Relaxed structures from a DFT study of these cases:
- an In vacancy with added H near the interface of amorphous Al2O3 on amorphous In3GaZn2O8
- an In vacancy near the interface of amorphous Al2O3 on amorphous In3GaZn2O8

They can include metastable forms and reference structures, such as a clean host or a free molecule. Learned potentials proposed many of the starting structures, and made any amorphous part.

A periodic cell (Al52Ga10HIn29O158Zn20, charge +1, net moment 1 μB), relaxed in r2SCAN:
270
Lattice="11 0 0 0 11 0 0 0 26.1985" pbc="T T T"
O 7.519 9.459 0.249
O 0.351 10.13 0.208
In 8.303 3.517 0.305
In 2.536 3.786 0.602
O 5.581 7.118 0.63
Zn 6.884 0.21 0.843
Zn 3.552 0.41 0.781
O 9.245 5.198 1.01
Ga 5.729 5.231 1.066
In 3.504 7.481 1.112
In 9.39 9.173 1.086
O 5.943 3.195 1.163
O 1.351 7.786 1.195
O 3.845 5.237 1.433
In 0.097 6.091 1.425
Zn 0.041 2.548 1.568
O 9.18 2.293 1.716
O 3.268 9.733 1.736
O 3.269 2.11 1.924
Zn 1.332 9.759 1.958
O 1.026 4.065 2.299
O 9.398 7.549 2.421
O 5.813 0.17 2.469
O 0.849 0.885 2.524
O 8.803 10.603 2.539
Zn 8.438 5.776 2.676
In 5.291 2.185 2.828
O 6.513 5.629 2.797
O 3.94 7.323 3.188
Ga 10.301 0.213 3.408
Zn 4.051 5.236 3.421
Ga 2.291 1.636 3.472
Zn 8.828 2.83 3.505
O 0.536 6.6 3.646
O 0.183 9.536 3.616
In 4.265 9.55 3.566
O 7.131 2.072 3.957
O 9.403 4.586 4.046
Ga 10.146 7.811 4.117
In 7.24 10.777 4.132
O 6.127 9.001 4.221
O 3.517 0.472 4.273
O 4.667 3.6 4.258
In 0.609 4.522 4.342
Zn 2.291 7.208 4.287
In 6.352 6.95 4.536
O 10.031 1.585 4.565
O 2.608 5.37 4.846
O 1.735 2.656 4.913
O 8.481 7.2 5.022
O 2.864 8.843 5.204
Zn 1.089 9.603 5.368
O 8.787 10.237 5.568
In 6.295 2.988 5.652
O 6.794 5.104 5.838
O 6.304 0.58 5.949
O 10.779 8.193 5.913
Zn 4.276 0.593 6.032
In 8.918 5.103 6.07
In 3.157 3.949 6.176
O 5.04 7.057 6.189
In 9.206 1.099 6.411
O 0.06 4.943 6.355
Zn 1.139 1.7 6.562
O 4.519 2.432 6.658
O 8.109 3.003 6.763
In 8.801 8.484 6.813
O 1.077 10.765 6.875
Zn 0.338 6.677 7.079
In 3.803 8.376 7.087
Zn 5.771 5.746 7.378
O 10.544 2.127 7.564
O 4.316 10.399 7.633
O 9.26 6.53 7.686
O 2.121 2.919 7.752
O 1.727 7.875 7.89
In 6.439 10.866 7.914
O 4.177 4.779 8.049
O 7.122 8.889 7.981
Ga 0.909 9.579 8.245
O 8.425 0.503 8.35
In 4.044 2.655 8.716
In 8.053 2.573 8.825
O 10.17 9.27 8.876
O 6.058 1.796 8.95
In 0.408 3.218 9.079
O 6.441 5.952 9.248
O 4.319 8.092 9.185
Zn 8.521 5.714 9.279
O 9.35 3.992 9.662
In 6.474 8.075 9.79
Zn 2.204 7.643 9.864
O 1.838 9.789 9.853
In 3.993 10.152 9.865
O 3.365 1.144 9.969
In 4.483 5.487 10.059
In 9.388 0.059 10.165
O 10.862 1.498 10.348
O 1.883 3.888 10.374
Ga 10.14 8.127 10.396
O 8.487 7.3 10.469
Zn 1.552 0.662 10.564
O 0.466 6.943 10.62
O 6.019 10.039 10.583
O 4.659 3.465 10.684
O 8.044 1.651 10.864
Zn 6.021 1.9 10.939
O 3.104 6.523 11.107
Ga 3.048 2.96 11.611
O 9.967 9.597 11.58
In 9.322 2.909 11.879
In 1.434 5.439 11.896
O 6.152 7.171 11.881
Zn 8.156 6.389 12.186
O 3.624 10.173 12.183
H 3.257 0.095 12.311
O 2.175 1.445 12.277
O 10.912 4.008 12.404
O 8.019 4.554 12.505
O 5.376 1.368 12.635
Zn 5.654 10.409 12.59
O 5.756 8.061 12.818
O 2.961 4.258 12.878
O 10.083 1.371 13.294
O 8.662 7.776 13.419
Ga 10.009 9.087 13.365
Ga 0.927 1.358 13.627
In 2.611 9.085 13.647
O 0.644 8.283 13.76
Zn 4.085 5.326 13.94
Ga 5.809 2.291 14.133
O 5.718 4.14 14.145
Al 0.014 4.162 14.149
O 0.899 5.642 14.056
O 3.619 7.293 14.057
Al 7.589 4.288 14.21
O 7.67 2.479 14.382
O 1.462 10.806 14.427
O 6.275 10.226 14.472
In 7.084 8.297 14.646
O 0.942 2.805 14.759
O 9.448 4.494 14.925
O 9.491 9.985 14.883
Al 0.717 7.033 15.028
In 9.117 1.132 15.187
O 7.344 5.778 15.324
O 3.084 9.256 15.712
O 5.206 1.547 15.763
O 10.16 7.228 15.879
Al 3.673 7.536 15.942
O 4.075 5.689 16.006
Al 9.02 5.873 15.986
O 5.625 7.604 16.006
Al 6.076 10.988 16.082
O 1.93 6.808 16.247
Al 1.828 10.434 16.167
Al 9.754 8.956 16.339
O 2.947 3.424 16.417
Al 5.803 5.763 16.413
Al 1.245 2.589 16.544
O 8.058 8.508 16.634
O 7.715 0.404 16.663
O 10.365 2.004 16.697
Al 2.425 5.104 16.695
O 2.016 1.029 16.837
Al 4.52 2.799 16.904
O 0.326 9.64 16.911
O 0.586 4.26 17.07
O 5.788 4.073 17.178
O 5.488 9.833 17.315
Al 9.79 3.492 17.477
O 8.879 5.054 17.524
Al 6.533 8.252 17.505
O 8.048 2.792 17.88
O 3.877 7.722 17.894
O 6.642 6.337 17.976
Al 7.27 4.357 18.144
O 2.608 10.197 18.227
Al 7.876 1.115 18.292
Al 4.118 9.387 18.348
O 4.233 1.903 18.385
O 2.53 5.266 18.457
Al 2.54 1.054 18.672
Al 0.854 9.567 18.654
O 1.411 2.503 18.762
Al 2.71 6.924 18.949
Al 1.099 4.326 19.079
O 6.472 0.515 19.195
O 1.319 7.947 19.165
O 6.806 8.514 19.248
O 10.146 9.041 19.247
O 9.314 0.788 19.308
O 10.185 3.432 19.261
Al 10.874 1.777 19.529
O 0.017 5.695 19.494
O 0.782 0.148 19.556
Al 7.204 6.775 19.689
Al 5.061 1.485 19.929
O 7.497 4.69 19.894
Al 10.66 7.398 19.918
Al 9.419 5.001 20.031
O 8.909 6.777 20.052
O 4.536 9.345 20.15
Al 6.377 9.956 20.325
Al 9.468 10.29 20.26
O 3.349 0.849 20.384
O 3.433 6.758 20.544
O 5.869 2.813 20.921
O 1.844 4.261 20.874
O 5.92 6.369 20.864
O 7.972 10.162 21.102
O 0.426 1.864 21.267
Al 6.091 4.62 21.305
Al 4.813 7.744 21.298
O 5.549 0.338 21.419
Al 0.938 0.153 21.45
Al 3.777 10.458 21.496
Al 2.933 5.462 21.615
O 0.142 7.405 21.636
O 2.067 9.802 21.562
O 9.758 4.652 21.742
O 10.404 10.36 21.738
O 6.165 8.744 21.976
Al 1.371 3.058 22.075
O 4.349 4.547 22.195
Al 6.412 1.691 22.257
Al 1.696 8.13 22.401
Al 0.143 5.745 22.561
O 3.624 8.262 22.587
O 8.105 2.135 22.696
Al 7.564 9.483 22.677
O 7.141 4.765 22.816
O 1.921 6.293 22.786
Al 8.698 3.861 22.912
O 2.763 2.363 22.974
O 0.692 4.045 23.306
O 3.944 10.875 23.328
Al 10.47 9.983 23.448
O 0.972 0.393 23.452
Al 4.111 3.378 23.509
O 9.001 8.852 23.498
O 5.557 2.353 23.683
O 7.02 10.961 23.651
Al 2.611 0.84 23.887
O 0.749 8.781 23.882
O 10.138 5.943 24.001
O 5.011 6.398 24.078
Al 8.327 1.205 24.242
Al 6.553 5.706 24.229
Al 4.119 7.849 24.213
Al 5.361 10.735 24.389
Al 9.303 7.363 24.488
O 9.782 0.28 24.579
O 9.275 3.501 24.559
O 7.58 7.054 24.836
O 5.357 9.032 24.834
Al 10.971 4.096 24.897
O 3.989 3.395 25.288
Al 0.463 0.708 25.364
O 2.806 8.027 25.363
O 2.29 0.741 25.575
Al 5.657 2.582 25.605
O 6.569 4.557 25.575
O 7.422 1.752 25.666
Al 1.015 8.438 25.652
O 5.147 0.743 25.844
O 0.354 2.459 25.81
Al 6.547 8.154 25.819
O 10.251 7.828 25.892
O 1.031 5.04 25.982

A periodic cell (Al52Ga10HIn29O158Zn20, charge +1, net moment 1 μB), relaxed in r2SCAN:
270
Lattice="11 0 0 0 11 0 0 0 26.1985" pbc="T T T"
O 7.523 9.481 0.25
O 0.332 10.089 0.21
In 8.263 3.525 0.359
In 2.54 3.771 0.645
O 5.556 7.15 0.642
Zn 6.921 0.242 0.84
Zn 3.575 0.378 0.784
O 9.21 5.197 1.026
Ga 5.723 5.258 1.068
In 3.478 7.477 1.117
In 9.39 9.149 1.071
O 5.949 3.205 1.173
O 1.327 7.755 1.174
O 3.841 5.235 1.439
In 0.072 6.064 1.401
Zn 0.038 2.456 1.618
O 9.169 2.269 1.719
O 3.263 9.71 1.749
O 3.274 2.071 1.94
Zn 1.326 9.738 1.961
O 1.023 4.005 2.286
O 9.421 7.526 2.396
O 5.832 0.16 2.456
O 8.82 10.572 2.546
O 0.851 0.819 2.57
Zn 8.435 5.767 2.712
In 5.303 2.166 2.83
O 6.503 5.634 2.798
O 3.927 7.305 3.188
Zn 4.082 5.225 3.432
Ga 10.292 0.136 3.486
Ga 2.309 1.575 3.492
Zn 8.836 2.782 3.521
O 0.551 6.549 3.617
O 0.206 9.476 3.625
In 4.256 9.506 3.583
O 7.135 2.028 3.983
O 9.411 4.545 4.037
Ga 10.179 7.769 4.093
In 7.236 10.749 4.14
O 6.129 8.977 4.221
O 3.552 0.433 4.298
O 4.688 3.579 4.262
In 0.622 4.481 4.325
Zn 2.293 7.166 4.302
O 10.053 1.567 4.585
In 6.36 6.934 4.556
O 2.616 5.325 4.834
O 1.748 2.614 4.918
O 8.507 7.154 4.98
O 2.868 8.798 5.22
Zn 1.103 9.56 5.385
O 8.865 10.213 5.492
In 6.3 2.954 5.67
O 6.817 5.079 5.823
O 10.807 8.13 5.9
O 6.346 0.521 6.019
Zn 4.314 0.524 6.07
In 8.945 5.06 6.064
In 3.154 3.903 6.168
O 5.002 6.999 6.171
O 0.089 4.903 6.335
In 9.187 1.063 6.416
Zn 1.125 1.671 6.563
O 4.52 2.387 6.65
O 8.124 2.989 6.761
In 8.84 8.445 6.753
O 1.059 10.735 6.877
Zn 0.365 6.628 7.094
In 3.797 8.326 7.116
Zn 5.787 5.71 7.351
O 10.534 2.095 7.578
O 9.3 6.484 7.672
O 4.262 10.346 7.677
O 2.135 2.868 7.771
O 7.112 8.769 7.804
O 1.732 7.838 7.92
O 4.183 4.748 8.026
In 6.426 10.782 8.012
O 8.421 0.474 8.346
Ga 0.931 9.55 8.252
In 4.079 2.643 8.71
In 8.063 2.554 8.817
O 10.186 9.257 8.874
O 6.07 1.847 8.965
In 0.441 3.114 9.113
O 6.48 5.908 9.215
O 4.298 7.94 9.219
Zn 8.562 5.679 9.264
O 9.374 3.95 9.691
In 6.514 8.037 9.668
Zn 2.276 7.632 9.935
O 1.864 9.763 9.855
In 4.492 5.518 10.002
In 4.012 10.138 9.956
O 3.382 1.216 10.088
O 6.118 10.086 10.107
In 9.385 0.043 10.153
O 10.896 1.428 10.376
O 1.883 3.855 10.424
O 8.519 7.282 10.44
Ga 10.164 8.123 10.386
O 0.503 6.953 10.621
Zn 1.569 0.516 10.726
O 4.663 3.517 10.709
O 8.044 1.635 10.874
Zn 6.031 1.885 10.948
O 3.113 6.402 11.207
Ga 3.089 2.785 11.498
O 9.985 9.592 11.577
O 6.209 7.216 11.84
In 9.302 2.936 11.852
In 1.382 5.404 11.852
O 3.702 9.906 12.057
Zn 8.172 6.412 12.167
O 2.067 1.487 12.317
O 10.872 4.053 12.422
O 8.025 4.58 12.511
O 5.299 1.488 12.664
O 5.848 8.108 12.763
O 3.013 4.044 13.016
Zn 5.181 10.588 12.986
O 10.024 1.46 13.339
O 8.663 7.78 13.428
Ga 10.008 9.087 13.361
Ga 0.856 1.351 13.647
In 2.581 9.112 13.555
H 2.508 3.609 13.736
O 0.637 8.263 13.72
Zn 4.146 5.464 13.897
O 5.706 4.245 14.116
O 0.976 5.612 14.053
O 3.599 7.31 14.054
Ga 5.78 2.398 14.161
Al 10.982 4.188 14.166
Al 7.59 4.352 14.216
O 7.627 2.551 14.431
O 1.37 10.79 14.421
In 7.088 8.362 14.639
O 6.233 10.288 14.553
O 1.023 2.868 14.712
O 9.443 4.547 14.945
O 9.458 10 14.868
Al 0.74 7.034 14.999
In 9.06 1.158 15.198
O 7.341 5.818 15.34
O 3.081 9.298 15.648
O 5.189 1.61 15.779
O 10.18 7.255 15.854
Al 3.662 7.58 15.918
O 4.074 5.734 16.019
Al 9.011 5.935 16.003
O 5.626 7.655 15.998
Al 1.82 10.454 16.142
Al 6.049 0.055 16.152
O 1.923 6.848 16.25
Al 9.763 8.978 16.326
O 2.953 3.47 16.395
Al 5.797 5.816 16.422
Al 1.257 2.623 16.532
O 10.373 2.061 16.629
O 8.068 8.522 16.633
O 7.706 0.437 16.689
Al 2.426 5.151 16.697
O 2.024 1.058 16.805
Al 4.515 2.856 16.927
O 0.322 9.671 16.903
O 0.594 4.298 17.035
O 5.79 4.117 17.177
O 5.476 9.868 17.346
Al 9.801 3.535 17.446
O 8.887 5.1 17.534
Al 6.534 8.289 17.507
O 8.06 2.833 17.86
O 3.864 7.754 17.888
O 6.638 6.381 17.977
Al 7.274 4.396 18.141
O 2.606 10.228 18.205
Al 7.88 1.167 18.311
O 4.229 1.95 18.395
Al 4.106 9.408 18.364
O 2.53 5.29 18.459
Al 0.852 9.598 18.643
Al 2.541 1.079 18.661
O 1.414 2.532 18.733
Al 2.706 6.95 18.952
Al 1.097 4.354 19.081
O 6.468 0.568 19.188
O 10.204 3.461 19.226
O 1.32 7.982 19.162
O 10.143 9.073 19.235
O 9.324 0.825 19.3
O 6.805 8.55 19.251
O 0.79 0.179 19.543
Al 10.883 1.808 19.524
O 0.018 5.733 19.46
Al 7.2 6.809 19.696
Al 5.06 1.533 19.947
O 7.494 4.725 19.887
Al 10.658 7.429 19.907
Al 9.42 5.03 19.994
O 8.909 6.806 20.041
O 4.527 9.372 20.154
Al 9.464 10.319 20.249
Al 6.369 9.996 20.321
O 3.342 0.882 20.377
O 3.42 6.782 20.553
O 5.873 2.847 20.944
O 1.831 4.285 20.882
O 5.918 6.402 20.874
O 7.966 10.209 21.088
O 0.435 1.885 21.257
Al 6.1 4.649 21.324
Al 4.806 7.772 21.31
Al 0.943 0.173 21.447
O 5.547 0.379 21.406
Al 3.778 10.499 21.488
Al 2.918 5.489 21.631
O 0.137 7.43 21.623
O 2.073 9.823 21.554
O 9.796 4.64 21.677
O 10.404 10.384 21.723
O 6.153 8.795 21.98
Al 1.356 3.082 22.083
O 4.339 4.579 22.21
Al 6.445 1.711 22.286
Al 1.685 8.148 22.396
Al 0.096 5.761 22.552
O 3.606 8.263 22.596
O 8.122 2.242 22.686
Al 7.546 9.561 22.676
O 7.153 4.831 22.832
O 1.875 6.295 22.8
O 2.747 2.396 22.997
Al 8.754 3.999 22.955
O 0.639 4.039 23.327
O 3.956 10.906 23.311
O 0.98 0.409 23.438
Al 10.445 9.999 23.431
Al 4.105 3.406 23.523
O 8.969 8.895 23.488
O 7.019 0.062 23.614
O 5.554 2.392 23.693
O 9.889 5.915 23.847
Al 2.618 0.851 23.885
O 0.729 8.798 23.869
O 4.983 6.42 24.098
Al 6.532 5.746 24.244
Al 4.111 7.884 24.224
Al 8.423 1.382 24.251
Al 9.237 7.383 24.45
Al 5.377 10.783 24.377
O 9.793 0.306 24.57
O 9.297 3.382 24.587
O 5.349 9.077 24.832
Al 0.019 3.896 24.947
O 7.533 7.102 24.854
O 3.973 3.397 25.306
Al 0.485 0.635 25.364
O 2.789 8.039 25.362
O 2.308 0.654 25.567
Al 5.649 2.591 25.61
O 6.561 4.588 25.585
Al 0.996 8.42 25.636
O 7.419 1.778 25.672
O 5.149 0.764 25.844
O 10.238 7.788 25.839
Al 6.519 8.196 25.838
O 0.401 2.362 25.857
O 0.987 4.974 25.972

A periodic cell (Al52Ga10HIn29O158Zn20), relaxed in r2SCAN:
270
Lattice="11 0 0 0 11 0 0 0 26.1985" pbc="T T T"
O 0.353 10.136 0.198
In 8.296 3.506 0.307
O 7.518 9.456 0.255
In 2.538 3.773 0.625
O 5.57 7.118 0.619
Zn 6.885 0.211 0.84
Zn 3.546 0.408 0.78
O 9.252 5.187 0.984
Ga 5.731 5.231 1.065
In 3.494 7.477 1.105
In 9.395 9.173 1.093
O 5.947 3.183 1.167
O 1.345 7.787 1.173
O 3.852 5.226 1.442
In 0.103 6.081 1.41
Zn 0.041 2.477 1.585
O 9.169 2.277 1.708
O 3.282 9.73 1.736
O 3.287 2.087 1.942
Zn 1.343 9.772 1.948
O 1.038 4.008 2.281
O 9.445 7.521 2.396
O 5.845 0.152 2.476
O 0.869 0.848 2.572
O 8.838 10.586 2.558
Zn 8.468 5.748 2.672
In 5.312 2.165 2.845
O 6.538 5.633 2.776
O 3.959 7.318 3.165
Zn 4.113 5.234 3.438
Ga 10.316 0.155 3.495
Ga 2.328 1.598 3.503
Zn 8.85 2.802 3.508
O 0.593 6.557 3.606
O 0.231 9.494 3.611
In 4.298 9.533 3.563
O 7.156 2.038 3.975
O 9.445 4.563 4.019
Ga 10.214 7.774 4.088
O 6.161 8.986 4.236
In 7.268 10.766 4.165
O 3.598 0.469 4.296
O 4.724 3.593 4.268
In 0.664 4.481 4.318
Zn 2.335 7.18 4.294
In 6.419 6.937 4.543
O 10.075 1.599 4.574
O 2.654 5.34 4.848
O 1.792 2.634 4.939
O 8.551 7.18 4.988
O 2.913 8.82 5.192
Zn 1.151 9.583 5.368
O 8.918 10.242 5.496
In 6.343 2.958 5.68
O 6.87 5.084 5.795
O 10.864 8.15 5.875
O 6.393 0.558 6.028
Zn 4.354 0.562 6.08
In 8.991 5.072 6.055
O 5.01 6.951 6.115
In 3.198 3.95 6.216
O 0.136 4.913 6.31
In 9.261 1.093 6.429
Zn 1.185 1.71 6.606
O 4.559 2.429 6.68
O 8.172 3.006 6.766
In 8.909 8.469 6.765
O 1.095 10.764 6.858
Zn 0.424 6.642 7.061
In 3.878 8.326 7.078
Zn 5.816 5.7 7.327
O 10.586 2.147 7.597
O 9.404 6.505 7.644
O 4.345 10.325 7.623
O 2.182 2.915 7.806
O 7.17 8.773 7.802
O 1.795 7.857 7.871
In 6.489 10.789 8.017
O 4.26 4.787 8.142
Ga 0.999 9.58 8.239
O 8.493 0.476 8.343
In 8.119 2.561 8.829
In 4.115 2.674 8.768
O 10.265 9.245 8.863
O 6.131 1.856 8.962
O 6.656 5.904 9.092
In 0.487 3.162 9.166
Zn 8.678 5.682 9.228
O 4.373 7.944 9.182
O 9.43 3.951 9.709
In 6.633 8.027 9.696
Zn 2.338 7.659 9.84
O 1.925 9.758 9.841
In 4.092 10.077 9.928
O 3.526 1.102 9.995
O 6.203 10.071 10.118
In 9.482 0.059 10.152
In 4.809 5.508 10.15
O 0.025 1.405 10.345
O 1.916 3.993 10.429
O 8.642 7.267 10.418
Ga 10.27 8.126 10.397
Zn 1.748 0.609 10.673
O 4.71 3.49 10.748
O 0.646 6.982 10.658
O 8.105 1.617 10.858
Zn 6.048 1.786 10.934
O 3.266 6.556 11.228
O 6.164 6.749 11.562
O 10.008 9.587 11.564
Ga 3.095 3.066 11.679
In 9.289 2.926 11.912
H 3.731 7.075 11.922
In 1.407 5.455 11.986
O 3.773 9.742 12.05
Zn 8.116 6.364 12.095
O 2.195 1.579 12.303
O 10.896 4.004 12.448
O 8.035 4.545 12.553
O 5.375 1.449 12.677
O 2.996 4.378 12.927
O 5.545 7.131 12.862
Zn 5.142 10.59 12.989
O 10.063 1.409 13.292
O 8.534 7.809 13.333
Ga 9.904 9.088 13.348
Ga 0.912 1.448 13.588
In 2.505 9.197 13.584
O 0.555 8.335 13.753
Zn 4.201 5.515 13.866
O 0.817 5.672 14.081
O 3.263 7.313 14.093
Ga 5.81 2.356 14.188
O 5.723 4.184 14.205
Al 10.948 4.192 14.198
Al 7.589 4.321 14.257
O 7.665 2.503 14.429
In 6.829 8.132 14.441
O 1.408 10.88 14.401
O 6.173 10.156 14.525
O 0.892 2.842 14.79
O 9.446 10.029 14.854
O 9.401 4.524 15.005
Al 0.729 7.092 15.022
In 9.112 1.141 15.189
O 7.3 5.812 15.354
O 2.995 9.301 15.71
O 5.187 1.542 15.779
O 10.136 7.269 15.847
Al 3.536 7.556 15.925
O 3.996 5.707 15.986
Al 8.966 5.959 16.027
O 5.511 7.604 15.974
Al 1.735 10.466 16.133
Al 6.059 10.971 16.112
O 1.833 6.815 16.339
Al 9.665 8.975 16.285
O 2.901 3.42 16.442
Al 5.717 5.764 16.404
O 7.986 8.462 16.548
Al 1.202 2.596 16.566
O 7.697 0.4 16.672
O 10.325 2.017 16.718
Al 2.381 5.108 16.693
O 1.963 1.031 16.85
Al 4.472 2.795 16.914
O 0.245 9.673 16.899
O 0.543 4.268 17.09
O 5.724 4.082 17.189
O 5.44 9.834 17.326
Al 6.485 8.256 17.449
Al 9.749 3.531 17.459
O 8.842 5.102 17.558
O 8.004 2.823 17.855
O 3.813 7.734 17.885
O 6.573 6.346 17.962
Al 7.22 4.386 18.134
Al 7.845 1.146 18.285
Al 4.062 9.389 18.341
O 2.557 10.208 18.268
O 4.187 1.896 18.392
O 2.498 5.259 18.464
Al 0.797 9.579 18.638
Al 2.495 1.053 18.68
O 1.371 2.508 18.772
Al 2.645 6.93 18.928
Al 1.058 4.335 19.075
O 6.439 0.538 19.184
O 1.264 7.962 19.164
O 6.771 8.527 19.209
O 9.267 0.82 19.318
O 10.141 3.448 19.255
O 10.097 9.055 19.255
Al 10.83 1.797 19.529
O 10.983 5.71 19.503
O 0.72 0.156 19.562
Al 7.159 6.799 19.666
Al 5.022 1.493 19.932
O 7.45 4.699 19.888
Al 10.616 7.414 19.918
Al 9.377 5.015 20.015
O 8.863 6.789 20.046
O 4.505 9.355 20.143
Al 6.348 9.964 20.295
Al 9.442 10.317 20.256
O 3.304 0.864 20.403
O 3.384 6.776 20.529
O 5.88 6.382 20.848
O 5.833 2.821 20.921
O 1.812 4.267 20.874
O 7.939 10.169 21.085
O 0.394 1.876 21.271
Al 6.064 4.634 21.293
Al 4.774 7.756 21.275
Al 0.909 0.163 21.447
O 5.52 0.345 21.409
Al 3.746 10.463 21.492
Al 2.903 5.472 21.6
O 0.104 7.416 21.637
O 2.036 9.808 21.562
O 9.725 4.662 21.73
O 10.369 10.381 21.744
O 6.136 8.746 21.96
Al 1.348 3.064 22.075
Al 6.386 1.697 22.25
O 4.321 4.561 22.189
Al 1.667 8.134 22.39
Al 0.11 5.748 22.553
O 3.6 8.264 22.58
O 8.081 2.143 22.683
Al 7.534 9.487 22.658
O 7.114 4.773 22.81
O 1.888 6.297 22.776
Al 8.675 3.871 22.907
O 2.744 2.38 22.979
O 0.659 4.046 23.304
O 3.926 10.88 23.326
Al 10.438 9.978 23.443
O 0.959 0.405 23.454
Al 4.094 3.394 23.511
O 8.969 8.853 23.485
O 7 10.969 23.636
O 5.537 2.36 23.679
Al 2.599 0.853 23.885
O 0.728 8.789 23.873
O 10.104 5.946 23.992
O 4.989 6.396 24.08
Al 8.316 1.214 24.228
Al 6.533 5.708 24.229
Al 4.108 7.855 24.202
Al 5.348 10.739 24.383
O 9.257 3.49 24.549
Al 9.28 7.368 24.481
O 9.762 0.277 24.572
O 7.56 7.054 24.834
O 5.353 9.035 24.823
Al 10.958 4.073 24.905
Al 0.452 0.704 25.349
O 3.978 3.396 25.293
O 2.798 8.04 25.352
O 2.284 0.756 25.574
Al 5.646 2.582 25.606
O 6.557 4.553 25.572
Al 1.005 8.446 25.642
O 7.41 1.748 25.656
O 5.139 0.741 25.84
O 0.324 2.443 25.813
Al 6.538 8.16 25.818
O 10.236 7.845 25.873
O 1.031 5.022 25.976
